Relaxed point defects in GeSi2ZnLi6Te2Se8 (P21)

Each is one defect in a periodic cell, named by the atoms that it adds and removes. Nearby atoms may have rearranged, and its site needn't be the most stable one. Unless it was free, the lattice is the bulk crystal's, which may come from another functional.

Li in place of one Se atom (Ge4Li25Se31Si8Te8Zn4, charge +1), loosely relaxed in r2SCAN+rVV10:
80
Lattice="3.4449 6.643 -10.4202 3.4449 -6.643 -10.4202 -13.8463 0 -0.0208" pbc="T T T"
Se -6.273 0.044 -19.751
Se 0.606 0.076 -19.675
Li -3.803 -0.288 -19.088
Te 3.966 -0.043 -17.876
Ge -7.426 0.941 -17.936
Zn 0.102 0.951 -17.526
Si -3.764 0.738 -16.123
Li -6.311 -2.698 -15.813
Te -6.345 0.043 -15.766
Se -3.954 3.091 -15.804
Se 0.373 -0.205 -15.464
Te 2.868 -3.34 -15.357
Si 0.449 -2.501 -15.442
Li 2.806 0.458 -15.364
Te 2.846 3.286 -15.37
Se -3.251 0.009 -13.916
Zn -3.071 4.095 -13.8
Zn -2.986 -2.383 -13.709
Se -0.629 -3.216 -13.596
Se -0.687 3.357 -13.621
Li -0.893 0.79 -13.47
Te -7.413 -3.365 -13.368
Se 3.925 -0.095 -13.261
Te -7.475 3.326 -13.303
Li -7.519 0.507 -13.242
Ge 3.975 -2.41 -13.148
Ge 3.92 4.266 -13.144
Se -4.031 -3.177 -11.588
Li -4.03 0.835 -11.562
Se -4.11 3.47 -11.583
Li -4.05 -5.73 -11.491
Li 0.44 4.174 -11.502
Li 0.645 -2.54 -11.401
Li 2.552 0.863 -11.351
Se 2.791 3.41 -11.35
Li 2.565 -5.984 -11.283
Se 3.046 -3.38 -11.261
Si -6.171 -2.41 -11.272
Se 0.166 -0.042 -11.327
Si -6.216 4.319 -11.291
Se -6.284 -0.183 -11.218
Li -8.588 -4.921 -10.911
Si -0.693 -5.74 -9.528
Se -0.657 -3.513 -9.516
Se -7.06 -3.429 -9.477
Se -9.8 0.122 -9.475
Si -0.706 0.879 -9.492
Se -0.619 3.111 -9.523
Li -2.894 -2.455 -9.354
Li -7.488 1.008 -9.353
Se -7.173 3.585 -9.383
Li -9.683 4.133 -9.429
Li -2.873 4.129 -9.38
Li -9.459 -2.376 -9.32
Se -2.862 0.109 -9.23
Ge -10.855 0.935 -7.609
Se -10.923 -3.38 -7.497
Li 0.549 -2.804 -7.494
Li 0.575 3.81 -7.502
Te 0.535 -0.027 -7.403
Se -10.889 3.246 -7.421
Li -6.234 -2.437 -7.295
Li -6.031 2.933 -7.28
Se -6.237 0.208 -7.18
Zn -3.773 0.772 -7.057
Se -3.778 -3.329 -7.008
Se -3.603 3.266 -7.016
Te -9.727 -0.114 -5.452
Li -9.752 -2.931 -5.402
Si -7.364 0.834 -5.278
Se -7.43 3.105 -5.245
Si -3.018 -2.522 -5.01
Se -2.938 -0.241 -5.012
Li -0.576 0.514 -4.924
Se -6.607 -0.055 -3.345
Li -4.253 0.863 -3.131
Li -10.828 0.398 -2.971
Se 0.567 -0.043 -2.826
Se -3.298 0.017 -0.968
Se -9.77 -0.077 -0.745

Li in place of one Se atom (Ge4Li25Se31Si8Te8Zn4, charge +3), loosely relaxed in r2SCAN+rVV10:
80
Lattice="3.4449 6.643 -10.4202 3.4449 -6.643 -10.4202 -13.8463 0 -0.0208" pbc="T T T"
Se -6.158 0.054 -19.723
Se 0.659 0.053 -19.638
Li -3.663 0.554 -19.535
Ge -7.402 1.008 -18.025
Te 4.041 -0.044 -17.906
Zn 0.212 1.002 -17.524
Li -6.316 -3.027 -15.805
Te -6.445 -0.149 -15.748
Se -4.039 3.046 -15.675
Si 0.434 -2.487 -15.458
Se 0.325 -0.192 -15.48
Te 2.848 -3.33 -15.392
Li 2.788 0.42 -15.414
Te 2.831 3.264 -15.386
Si -4.397 0.971 -15.08
Se -3.082 -0.08 -13.71
Zn -2.992 4.188 -13.67
Se -0.613 -3.195 -13.58
Zn -3.013 -2.639 -13.621
Se -0.668 3.412 -13.622
Te -7.463 -3.397 -13.36
Li -0.682 0.919 -13.422
Te -7.52 3.274 -13.352
Se 3.848 -0.117 -13.282
Ge 3.911 -2.426 -13.172
Ge 3.885 4.257 -13.152
Li -7.66 0.506 -13.066
Se -4.097 3.437 -11.595
Li -3.99 -5.857 -11.474
Se -4.048 -3.306 -11.516
Li 0.444 4.196 -11.478
Li 0.627 -2.537 -11.377
Li 2.527 0.899 -11.36
Li 2.556 -6.098 -11.267
Se 2.987 -3.434 -11.305
Si -6.175 -2.494 -11.295
Se 0.174 -0.06 -11.318
Li -3.978 0.847 -11.319
Se 2.787 3.44 -11.329
Si -6.229 4.261 -11.345
Se -6.22 -0.266 -11.244
Li -8.726 -4.95 -11.146
Se -9.779 0.118 -9.552
Si -0.666 -5.728 -9.543
Se -7.156 -3.473 -9.499
Se -0.635 -3.51 -9.469
Si -0.686 0.875 -9.485
Se -0.633 3.104 -9.535
Se -7.157 3.496 -9.47
Li -9.598 4.135 -9.462
Li -9.533 -2.373 -9.425
Li -7.453 0.953 -9.409
Li -2.88 4.115 -9.368
Li -2.878 -2.483 -9.313
Se -2.818 0.061 -9.172
Ge -10.829 0.951 -7.7
Se -10.846 -3.345 -7.482
Li 0.593 -2.795 -7.466
Se -10.865 3.264 -7.495
Li 0.588 3.781 -7.528
Li -6.225 -2.409 -7.409
Te 0.588 -0.018 -7.414
Li -6.026 2.983 -7.36
Se -6.218 0.191 -7.206
Se -3.836 -3.321 -6.992
Zn -3.762 0.789 -7.047
Se -3.616 3.274 -7.023
Te -9.704 -0.049 -5.503
Li -9.849 -2.773 -5.346
Si -7.329 0.841 -5.319
Se -7.373 3.124 -5.275
Si -3.004 -2.479 -5.029
Se -2.898 -0.212 -5.024
Li -0.538 0.526 -4.96
Se -6.556 -0.013 -3.381
Li -4.192 0.896 -3.157
Li -10.882 0.375 -3.09
Se 0.544 -0.052 -2.837
Se -9.746 -0.131 -0.955
Se -3.31 0.03 -0.989

Li in place of one Se atom (Ge4Li25Se31Si8Te8Zn4, charge -1), loosely relaxed in r2SCAN+rVV10:
80
Lattice="3.4449 6.643 -10.4202 3.4449 -6.643 -10.4202 -13.8463 0 -0.0208" pbc="T T T"
Se -6.394 -0.006 -19.787
Se 0.374 0.255 -19.479
Li -3.973 -0.329 -18.959
Te 3.84 0.001 -17.882
Ge -7.534 0.876 -17.94
Zn -0.819 1.001 -17.117
Si -3.143 0.765 -16.5
Se -3.81 3.02 -15.978
Li -6.329 -2.646 -15.799
Te -6.633 0.006 -15.75
Li -6.221 2.816 -15.801
Si 0.526 -2.464 -15.391
Se 0.669 -0.231 -15.421
Te 2.895 3.359 -15.354
Te 2.921 -3.391 -15.318
Li 3.026 0.52 -15.313
Se -3.173 0.001 -14.19
Zn -3.022 4.069 -13.95
Zn -2.925 -2.347 -13.782
Se -0.644 3.373 -13.663
Se -0.606 -3.247 -13.592
Li -0.837 0.746 -13.633
Te -7.41 -3.387 -13.362
Li -7.616 0.514 -13.276
Te -7.456 3.349 -13.286
Ge 3.975 -2.436 -13.108
Se 3.869 -0.129 -13.1
Ge 3.941 4.285 -13.132
Li -3.923 0.85 -11.753
Se -3.995 -3.145 -11.645
Se -4.078 3.503 -11.635
Li 0.402 4.179 -11.498
Li -4.027 -5.747 -11.392
Li 0.636 -2.5 -11.422
Se 2.774 3.42 -11.355
Li 2.412 -5.991 -11.275
Si -6.132 -2.378 -11.323
Se -6.203 -0.141 -11.329
Se 0.105 0.013 -11.342
Li 2.483 0.879 -11.277
Si -6.191 4.324 -11.278
Se 3.03 -3.419 -11.23
Li -8.582 -4.993 -10.875
Se -0.67 -3.486 -9.554
Si -0.928 -5.712 -9.45
Se -7.034 -3.345 -9.508
Se -9.8 0.126 -9.474
Si -0.736 0.924 -9.485
Se -0.615 3.154 -9.477
Li -2.866 -2.375 -9.402
Li -7.436 0.952 -9.395
Se -7.159 3.547 -9.387
Li -9.699 4.088 -9.411
Li -2.858 4.345 -9.401
Li -9.479 -2.387 -9.285
Se -2.891 0.185 -9.218
Ge -10.836 0.892 -7.568
Se -10.917 -3.424 -7.458
Li 0.556 -2.84 -7.531
Li 0.583 3.876 -7.452
Te 0.536 -0.047 -7.438
Se -10.892 3.206 -7.385
Li -6.038 -2.382 -7.338
Li -6.005 2.956 -7.263
Se -6.188 0.238 -7.183
Se -3.592 -3.181 -7.028
Zn -3.732 0.86 -7.003
Se -3.575 3.338 -6.984
Te -9.69 -0.262 -5.493
Si -7.389 0.815 -5.303
Se -7.463 3.081 -5.257
Si -2.974 -2.42 -5.026
Se -2.893 -0.135 -4.94
Li -0.491 0.477 -4.913
Se -6.639 -0.079 -3.366
Li -4.305 0.863 -3.084
Li -10.782 0.35 -2.983
Se 0.582 -0.018 -2.758
Se -3.512 -0.011 -0.889
Se -9.787 -0.077 -0.695

Li in place of one Se atom (Ge4Li25Se31Si8Te8Zn4, charge -3), loosely relaxed in r2SCAN+rVV10:
80
Lattice="3.4449 6.643 -10.4202 3.4449 -6.643 -10.4202 -13.8463 0 -0.0208" pbc="T T T"
Se -5.9 -0.066 -20.278
Se 0.249 0.244 -19.965
Ge -7.388 0.413 -18.199
Te 3.509 -0.008 -17.996
Zn -0.518 0.826 -17.694
Se -2.922 0.107 -17.541
Si 0.429 -2.498 -15.665
Se 0.342 -0.21 -15.66
Se -4.017 3.062 -15.677
Te 2.767 -3.323 -15.618
Te -6.236 -0.207 -15.569
Si -3.958 0.757 -15.573
Li -6.459 -3.038 -15.486
Li 2.678 0.512 -15.512
Te 2.835 3.293 -15.546
Se -0.564 -3.237 -13.749
Zn -2.893 -2.454 -13.682
Se -2.908 0.036 -13.708
Se -0.623 3.442 -13.703
Zn -3.021 4.141 -13.72
Li -0.551 0.885 -13.569
Ge 4.316 -2.312 -13.478
Se 3.688 0.067 -13.419
Te -7.504 3.207 -13.433
Li -7.764 0.44 -13.319
Ge 3.912 4.22 -13.303
Te -6.748 -4.239 -13.012
Li -4.441 -5.445 -11.797
Se -4.097 3.422 -11.663
Se 3.109 -3.252 -11.594
Li 0.754 -2.535 -11.567
Li 2.733 -5.754 -11.512
Se -6.317 -0.347 -11.481
Li -4.1 0.81 -11.531
Se 2.774 3.439 -11.454
Li 0.443 4.258 -11.528
Si -6.213 4.485 -11.464
Se -3.687 -2.992 -11.426
Se 0.203 -0.011 -11.364
Li 2.6 0.9 -11.411
Si -5.96 -2.581 -11.328
Li -9.429 -2.43 -9.665
Si -0.94 -5.697 -9.622
Se -0.621 -3.465 -9.619
Se -9.737 0.142 -9.554
Se -0.643 3.138 -9.567
Se -7.01 3.335 -9.565
Li -9.528 4.031 -9.575
Li -7.33 0.791 -9.454
Si -0.688 0.904 -9.539
Li -2.919 4.256 -9.456
Se -6.822 -3.196 -9.34
Li -7.134 5.813 -9.349
Li -2.753 -2.353 -9.194
Se -2.854 0.164 -9.239
Li -8.285 -4.934 -8.438
Se -10.521 -3.747 -7.712
Li 0.919 -3.203 -7.712
Ge -10.793 0.945 -7.674
Li 0.575 3.926 -7.577
Te 0.614 -0.134 -7.538
Se -10.825 3.276 -7.444
Se -6.271 0.116 -7.183
Se -3.928 3.367 -7.183
Li -6.293 4.1 -7.233
Se -3.805 -3.309 -7.06
Li -6.151 -2.414 -7.116
Zn -3.908 0.912 -7.138
Li -9.859 -2.909 -5.514
Te -9.779 -0.069 -5.434
Si -7.39 0.857 -5.346
Se -7.42 3.134 -5.251
Li -0.58 0.6 -5.152
Si -2.987 -2.447 -5.132
Se -2.948 -0.161 -5.134
Se -6.651 -0.013 -3.377
Li -4.255 0.859 -3.184
Se 0.591 -0.115 -3.124
Li -11.436 0.331 -1.5
Se -3.345 0.083 -1.005

Li in place of one Se atom (Ge4Li25Se31Si8Te8Zn4, charge +2, atomic moments summing to 0.5 μB), loosely relaxed in r2SCAN+rVV10:
80
Lattice="3.4449 6.643 -10.4202 3.4449 -6.643 -10.4202 -13.8463 0 -0.0208" pbc="T T T"
Se -6.32 0.019 -19.782
Se 0.639 0.075 -19.674
Li -3.882 -0.49 -19.381
Ge -7.438 0.958 -17.979
Te 3.972 -0.027 -17.882
Zn 0.198 0.992 -17.54
Li -6.299 -2.795 -15.813
Te -6.456 -0.015 -15.736
Si -4.053 0.863 -15.656
Se -4.023 3.139 -15.723
Si 0.445 -2.487 -15.458
Se 0.329 -0.192 -15.485
Te 2.862 -3.332 -15.373
Li 2.77 0.463 -15.375
Te 2.852 3.29 -15.387
Se -3.208 -0.009 -13.753
Zn -2.996 -2.469 -13.677
Zn -3.027 4.158 -13.726
Se -0.617 -3.19 -13.594
Se -0.681 3.377 -13.631
Te -7.416 -3.359 -13.366
Li -0.82 0.84 -13.445
Se 3.895 -0.103 -13.283
Te -7.486 3.302 -13.333
Ge 3.968 -2.416 -13.172
Ge 3.914 4.263 -13.153
Li -7.593 0.529 -13.124
Se -4.032 -3.21 -11.565
Se -4.091 3.467 -11.572
Li -4.019 -5.751 -11.464
Li 0.445 4.175 -11.504
Li 0.67 -2.526 -11.404
Li -4.01 0.865 -11.388
Li 2.548 0.851 -11.361
Se 2.78 3.39 -11.377
Li 2.546 -5.948 -11.335
Se 3.055 -3.382 -11.278
Si -6.169 -2.429 -11.267
Se 0.171 -0.046 -11.322
Si -6.206 4.3 -11.34
Se -6.256 -0.199 -11.209
Li -8.598 -4.945 -10.952
Si -0.672 -5.731 -9.554
Se -7.075 -3.456 -9.486
Se -0.637 -3.507 -9.531
Se -9.795 0.123 -9.493
Si -0.685 0.88 -9.483
Se -0.61 3.11 -9.53
Li -9.708 4.089 -9.462
Li -9.442 -2.369 -9.359
Li -7.482 0.97 -9.35
Se -7.177 3.563 -9.433
Li -2.852 4.139 -9.366
Li -2.876 -2.463 -9.35
Se -2.832 0.09 -9.195
Ge -10.851 0.939 -7.632
Se -10.889 -3.375 -7.52
Li 0.566 -2.802 -7.508
Li 0.582 3.815 -7.512
Te 0.561 -0.027 -7.402
Se -10.882 3.249 -7.438
Li -6.236 -2.466 -7.317
Li -6.015 2.915 -7.328
Se -6.222 0.191 -7.181
Se -3.784 -3.314 -7.007
Zn -3.757 0.779 -7.043
Se -3.601 3.267 -7.028
Te -9.712 -0.074 -5.464
Li -9.836 -2.842 -5.396
Si -7.341 0.846 -5.29
Se -7.393 3.127 -5.273
Si -3.003 -2.496 -5.018
Se -2.916 -0.221 -5.003
Li -0.551 0.521 -4.93
Se -6.586 -0.016 -3.345
Li -4.224 0.896 -3.133
Li -10.834 0.422 -3.014
Se 0.581 -0.047 -2.825
Se -3.289 0.013 -0.987
Se -9.751 -0.095 -0.826

Li in place of one Te atom (Ge4Li25Se32Si8Te7Zn4, charge +1), loosely relaxed in r2SCAN+rVV10:
80
Lattice="3.4449 6.643 -10.4202 3.4449 -6.643 -10.4202 -13.8463 0 -0.0208" pbc="T T T"
Se -6.266 0.053 -19.905
Se 0.595 0.251 -19.668
Ge -7.31 0.922 -18.074
Te 4.021 0.004 -17.903
Se -2.823 0.114 -17.575
Zn -0.482 0.895 -17.51
Li -6.481 -2.863 -15.89
Te -6.294 -0.017 -15.825
Si -3.897 0.905 -15.739
Se -4.01 3.178 -15.735
Si 0.41 -2.452 -15.531
Se 0.529 -0.174 -15.541
Te 2.765 -3.43 -15.355
Li 2.887 0.508 -15.421
Te 2.811 3.316 -15.32
Se -0.781 -3.225 -13.769
Zn -3.13 -2.405 -13.819
Se -3.116 0.068 -13.776
Se -0.653 3.499 -13.653
Zn -3.041 4.253 -13.746
Li -0.671 0.872 -13.564
Te -7.561 -3.298 -13.354
Te -7.523 3.282 -13.358
Li -7.6 0.485 -13.306
Ge 3.846 -2.346 -13.171
Se 3.827 -0.029 -13.248
Ge 3.924 4.301 -13.107
Se -4.112 -3.156 -11.683
Li -4.014 -5.759 -11.574
Li 0.338 -2.721 -11.647
Li -4.216 0.895 -11.574
Se -4.084 3.45 -11.639
Li 0.524 4.324 -11.511
Li 2.7 -5.789 -11.388
Se 2.79 -3.231 -11.308
Si -6.247 -2.374 -11.316
Si -6.232 4.221 -11.316
Se -6.419 -0.148 -11.237
Se 0.24 -0.045 -11.19
Li 2.739 0.989 -11.171
Se 2.855 3.504 -11.247
Si -1.121 1.07 -9.899
Se -0.766 3.188 -9.594
Si -0.707 -5.626 -9.516
Se -7.097 3.303 -9.473
Se -0.613 -3.361 -9.408
Se -7.005 -3.316 -9.441
Li -9.384 -2.512 -9.434
Li -2.985 -2.529 -9.413
Li 1.802 -1.703 -9.449
Li -3.039 4.311 -9.413
Li -7.369 -5.789 -9.332
Li -7.75 0.816 -9.288
Li -9.545 4.126 -9.269
Se -10.132 -0.072 -9.156
Se -2.987 0.105 -9.244
Se -10.863 -3.376 -7.523
Se -11.072 3.136 -7.491
Li 0.464 3.805 -7.432
Li 0.566 -3.743 -7.287
Ge 2.399 0.765 -7.258
Li -6.219 4.176 -7.279
Li -6.194 -2.402 -7.245
Se -6.353 0.142 -7.17
Se -3.797 3.375 -7.084
Se -3.809 -3.278 -7.027
Zn -4.047 0.927 -7.01
Li -0.099 -0.062 -5.498
Li -9.818 -2.71 -5.37
Se -7.527 3.171 -5.36
Si -7.407 0.88 -5.281
Se -2.717 -0.149 -5.248
Te -9.763 0.014 -5.215
Si -3.017 -2.416 -5.097
Se -6.422 0.078 -3.389
Li -4.019 0.87 -3.268
Se 0.439 -0.044 -3.038
Li -11.01 0.541 -2.796
Se -9.692 -0.19 -0.862
Se -3.23 0.188 -0.942

Li in place of one Te atom (Ge4Li25Se32Si8Te7Zn4, charge +3), loosely relaxed in r2SCAN+rVV10:
80
Lattice="3.4449 6.643 -10.4202 3.4449 -6.643 -10.4202 -13.8463 0 -0.0208" pbc="T T T"
Se -6.357 0.048 -20.058
Li -3.873 0.476 -19.694
Se 0.591 0.089 -19.594
Ge -7.39 0.953 -18.204
Te 4.022 0.003 -17.938
Se -2.698 0.031 -17.567
Zn -0.362 0.854 -17.467
Te -6.283 -0.069 -15.979
Li -6.245 -2.899 -15.924
Si -3.856 0.81 -15.805
Li -6.424 2.944 -15.843
Se -3.992 3.086 -15.831
Te 2.862 -3.374 -15.503
Si 0.46 -2.491 -15.531
Se 0.554 -0.218 -15.476
Li 2.909 0.533 -15.458
Te 2.824 3.336 -15.48
Se -3.186 0.01 -13.799
Zn -3.003 4.05 -13.827
Se -0.624 -3.277 -13.695
Zn -2.937 -2.43 -13.725
Se -0.66 3.388 -13.708
Li -0.774 0.811 -13.579
Te -7.415 -3.473 -13.53
Se 4.046 -0.092 -13.386
Li -7.415 0.521 -13.387
Te -7.507 3.399 -13.437
Ge 3.993 -2.405 -13.344
Ge 3.842 4.262 -13.237
Se -4.037 -3.216 -11.665
Se -4.081 3.472 -11.677
Li 0.447 4.159 -11.551
Li 2.401 -5.881 -11.518
Se 3 -3.341 -11.468
Li 0.589 -2.545 -11.528
Li 2.586 0.813 -11.546
Li -4.139 0.875 -11.523
Si -6.196 -2.488 -11.425
Se 0.184 -0.042 -11.422
Se 2.794 3.36 -11.418
Si -6.188 4.314 -11.398
Li -3.96 -5.737 -11.348
Li -8.722 -4.941 -11.349
Se -6.36 -0.265 -11.301
Si -0.751 -5.728 -9.553
Se -7.153 -3.494 -9.649
Se -0.65 -3.504 -9.598
Si -0.78 0.879 -9.644
Se -0.65 3.095 -9.598
Li -9.579 4.158 -9.574
Li -9.503 -2.476 -9.538
Se -9.71 0.076 -9.491
Se -7.112 3.52 -9.529
Li -2.902 -2.495 -9.41
Li -7.376 1.055 -9.401
Li -2.879 4.179 -9.436
Se -2.901 0.076 -9.339
Ge -11.162 1.049 -8.123
Se -10.82 -3.37 -7.609
Li 0.617 -2.91 -7.597
Se -10.931 3.227 -7.572
Li 0.498 3.887 -7.581
Te 0.482 -0.089 -7.543
Li -6.209 -2.643 -7.431
Li -6.033 4.164 -7.374
Se -6.226 0.037 -7.298
Zn -3.755 0.844 -7.194
Se -3.781 -3.326 -7.091
Se -3.701 3.301 -7.096
Si -6.765 0.965 -5.394
Se -7.268 3.113 -5.406
Si -3.046 -2.476 -5.133
Se -3.009 -0.188 -5.109
Li -0.628 0.506 -5.018
Se -6.853 -0.084 -3.487
Li -10.833 -0.131 -3.243
Li -4.323 0.809 -3.149
Se 0.546 -0.044 -2.944
Se -9.704 -0.087 -1.059
Se -3.419 -0.027 -1.003

Li in place of one Te atom (Ge4Li25Se32Si8Te7Zn4, charge -1), loosely relaxed in r2SCAN+rVV10:
80
Lattice="3.4449 6.643 -10.4202 3.4449 -6.643 -10.4202 -13.8463 0 -0.0208" pbc="T T T"
Se -6.489 -0.194 -19.785
Se 0.613 0.175 -19.661
Li -4.117 0.7 -19.725
Ge -7.44 0.852 -17.927
Te 3.903 -0.011 -17.75
Se -2.843 0.058 -17.55
Zn -0.481 0.852 -17.519
Te -6.308 -0.241 -15.814
Si -3.966 0.803 -15.707
Se -4.056 3.085 -15.695
Si 0.376 -2.513 -15.484
Se 0.475 -0.23 -15.503
Te 2.931 3.366 -15.532
Te 2.721 -3.517 -15.295
Li 2.802 0.597 -15.292
Se -0.671 3.321 -13.786
Se -0.779 -3.286 -13.69
Zn -3.149 -2.488 -13.734
Se -3.22 -0.019 -13.725
Zn -3.054 4.147 -13.704
Li -0.803 0.753 -13.538
Te -7.507 3.179 -13.355
Te -7.513 -3.408 -13.314
Se 3.983 -0.129 -13.279
Ge 3.898 -2.445 -13.168
Li -7.424 0.356 -13.241
Ge 3.909 4.203 -13.21
Li 0.412 4.104 -11.744
Se -4.113 -3.226 -11.556
Li 0.346 -2.519 -11.619
Se -4.108 3.332 -11.585
Li -4.057 -5.844 -11.512
Li 2.767 -5.823 -11.375
Se 0.144 0.003 -11.371
Se 2.8 3.329 -11.368
Se 2.777 -3.314 -11.332
Li 2.57 0.704 -11.337
Si -6.259 4.086 -11.271
Si -6.262 -2.462 -11.237
Li -4.011 0.749 -11.221
Se -6.379 -0.236 -11.061
Se -0.696 3.313 -9.702
Li 1.683 4.883 -9.488
Si -0.681 -5.66 -9.433
Se -7.132 -3.43 -9.413
Se -0.581 -3.434 -9.437
Li -9.505 -2.567 -9.388
Si -0.377 1.052 -9.402
Se -7.118 3.129 -9.43
Li -2.967 4.213 -9.392
Li -2.835 -2.367 -9.35
Li -9.586 3.794 -9.282
Li 1.673 -2.12 -9.205
Se -10.538 -0.169 -9.149
Se -2.588 0.168 -9.074
Li -7.941 0.585 -9.1
Ge 1.541 0.762 -7.651
Se 2.429 3.089 -7.581
Se -10.871 -3.487 -7.444
Li 0.117 3.866 -7.392
Li -6.211 -2.504 -7.228
Li -6.22 4.083 -7.236
Se -3.785 -3.314 -7.088
Se -6.225 0.057 -7.084
Zn -3.844 0.786 -7.061
Se -3.784 3.306 -7.042
Li -9.992 2.914 -5.596
Li -0.071 -0.134 -5.437
Li -9.828 -2.658 -5.349
Te -9.669 0.039 -5.335
Se -7.488 3.064 -5.28
Si -7.326 0.75 -5.189
Si -2.963 -2.49 -5.139
Se -2.71 -0.222 -5.105
Se -6.35 -0.031 -3.267
Li -3.957 0.781 -3.105
Se 0.54 -0.124 -2.965
Li -10.837 0.33 -2.883
Se -9.736 -0.321 -0.767
Se -3.116 0.016 -0.79

Li in place of one Te atom (Ge4Li25Se32Si8Te7Zn4, charge +2, atomic moments summing to 0.6 μB), loosely relaxed in r2SCAN+rVV10:
80
Lattice="3.4449 6.643 -10.4202 3.4449 -6.643 -10.4202 -13.8463 0 -0.0208" pbc="T T T"
Se -6.312 0.033 -20.047
Li -3.848 0.603 -19.707
Se 0.583 0.085 -19.616
Ge -7.388 0.947 -18.218
Te 4.043 -0.053 -17.96
Se -2.722 0.027 -17.586
Zn -0.378 0.842 -17.487
Te -6.3 -0.021 -15.955
Li -6.286 -2.815 -15.939
Li -6.421 3.008 -15.894
Si -3.866 0.821 -15.813
Se -3.977 3.1 -15.841
Te 2.861 -3.371 -15.521
Si 0.46 -2.5 -15.545
Se 0.557 -0.224 -15.502
Li 2.924 0.502 -15.479
Te 2.815 3.309 -15.481
Se -3.155 0.018 -13.821
Zn -2.993 4.061 -13.833
Se -0.615 -3.275 -13.694
Zn -2.934 -2.432 -13.728
Se -0.653 3.39 -13.703
Li -0.739 0.82 -13.586
Te -7.424 -3.461 -13.545
Te -7.503 3.4 -13.468
Se 3.973 -0.098 -13.351
Li -7.495 0.535 -13.381
Ge 3.979 -2.411 -13.346
Ge 3.84 4.263 -13.234
Se -4.041 -3.225 -11.67
Se -4.078 3.491 -11.691
Li 2.424 -5.919 -11.508
Se 2.988 -3.363 -11.474
Si -6.197 -2.469 -11.46
Li 0.588 -2.527 -11.51
Li -4.083 0.887 -11.522
Li 0.474 4.148 -11.533
Li -3.989 -5.755 -11.372
Li -8.751 -4.919 -11.354
Se -6.308 -0.244 -11.369
Se 0.169 -0.039 -11.427
Li 2.581 0.794 -11.389
Se 2.823 3.365 -11.4
Si -6.202 4.301 -11.41
Se -7.161 -3.445 -9.667
Se -0.643 -3.522 -9.582
Li -9.514 -2.389 -9.559
Si -0.728 0.871 -9.599
Se -0.682 3.102 -9.62
Se -7.097 3.449 -9.56
Si -0.742 -5.745 -9.547
Se -9.771 0.08 -9.459
Li -7.465 0.967 -9.479
Li -9.57 4.107 -9.507
Li -2.887 -2.485 -9.411
Li -2.899 4.167 -9.418
Se -2.886 0.081 -9.344
Se -10.851 -3.378 -7.658
Li 0.592 -2.796 -7.59
Ge -10.868 0.859 -7.583
Li 0.596 3.78 -7.643
Te 0.478 -0.042 -7.528
Se -10.876 3.204 -7.537
Li -6.208 -2.607 -7.441
Li -6.08 4.151 -7.391
Se -6.249 0.062 -7.315
Zn -3.757 0.828 -7.212
Se -3.789 -3.335 -7.097
Se -3.737 3.292 -7.094
Si -6.801 0.98 -5.413
Se -7.301 3.127 -5.396
Si -3.049 -2.48 -5.138
Se -3.035 -0.195 -5.111
Li -0.645 0.481 -5.075
Se -6.861 -0.077 -3.503
Li -10.833 -0.076 -3.294
Li -4.329 0.807 -3.152
Se 0.532 -0.045 -2.978
Se -9.741 -0.096 -1.071
Se -3.413 -0.03 -1.008

Li in place of one Si atom (Ge4Li25Se32Si7Te8Zn4, charge -3), loosely relaxed in r2SCAN+rVV10:
80
Lattice="3.4449 6.643 -10.4202 3.4449 -6.643 -10.4202 -13.8463 0 -0.0208" pbc="T T T"
Se -6.331 0.08 -19.881
Se 0.606 0.101 -19.731
Te 3.948 -0.011 -17.951
Ge -7.383 0.859 -17.971
Se -2.734 -0.073 -17.843
Zn -0.585 0.715 -17.585
Li -6.318 -2.707 -15.847
Te -6.385 -0.034 -15.844
Li -3.749 0.879 -15.848
Si 0.404 -2.478 -15.481
Se 0.482 -0.215 -15.514
Li 2.856 0.446 -15.466
Te 2.834 -3.358 -15.427
Te 2.807 3.246 -15.43
Zn -3.116 4.212 -13.876
Se -0.638 -3.262 -13.638
Zn -3.024 -2.339 -13.612
Se -3.211 -0.034 -13.648
Se -0.697 3.391 -13.646
Li -0.923 0.75 -13.547
Te -7.491 3.247 -13.477
Te -7.487 -3.36 -13.388
Li -7.541 0.429 -13.431
Se 3.881 -0.085 -13.309
Ge 3.917 -2.405 -13.192
Ge 3.923 4.198 -13.216
Se -4.14 -3.297 -11.558
Se -4.083 3.44 -11.647
Li -4.102 -5.85 -11.466
Li 0.511 -2.422 -11.511
Li -4.03 0.785 -11.516
Li 0.473 4.149 -11.496
Se 2.851 -3.271 -11.357
Se 2.853 3.38 -11.354
Si -6.224 4.195 -11.403
Li 2.664 -5.818 -11.344
Si -6.243 -2.434 -11.283
Se -6.343 -0.203 -11.328
Se 0.234 0.083 -11.328
Li 2.655 0.849 -11.318
Si -0.725 -5.751 -9.589
Se -0.695 -3.503 -9.614
Se -7.135 3.303 -9.568
Si -0.727 0.909 -9.499
Se -0.694 3.147 -9.487
Li -9.526 4.212 -9.466
Li -7.337 -5.856 -9.359
Se -7.139 -3.303 -9.443
Li -9.566 -2.535 -9.409
Se -9.774 0.029 -9.438
Li -7.421 0.827 -9.351
Li -2.991 4.183 -9.383
Li -2.973 -2.531 -9.35
Se -2.854 0.077 -9.212
Li 0.509 -2.858 -7.569
Ge -10.822 0.932 -7.608
Se -10.98 -3.436 -7.541
Se -10.865 3.252 -7.513
Li 0.599 3.877 -7.526
Te 0.555 -0.037 -7.444
Li -6.174 4.163 -7.351
Li -6.215 -2.458 -7.2
Se -6.268 0.135 -7.173
Zn -3.9 0.818 -7.085
Se -3.797 -3.387 -7.027
Se -3.769 3.279 -7.02
Li -9.765 -2.806 -5.518
Se -7.482 -3.337 -5.361
Te -9.746 -0.016 -5.403
Si -7.322 0.902 -5.297
Se -7.393 3.159 -5.274
Si -3.063 -2.544 -5.069
Se -2.948 -0.252 -5.096
Li -0.614 0.505 -5.028
Se -6.535 0.075 -3.341
Li -4.153 0.84 -3.149
Li -11.044 0.521 -2.999
Se 0.446 -0.116 -2.939
Se -9.806 -0.218 -1.054
Se -3.197 0.024 -0.988
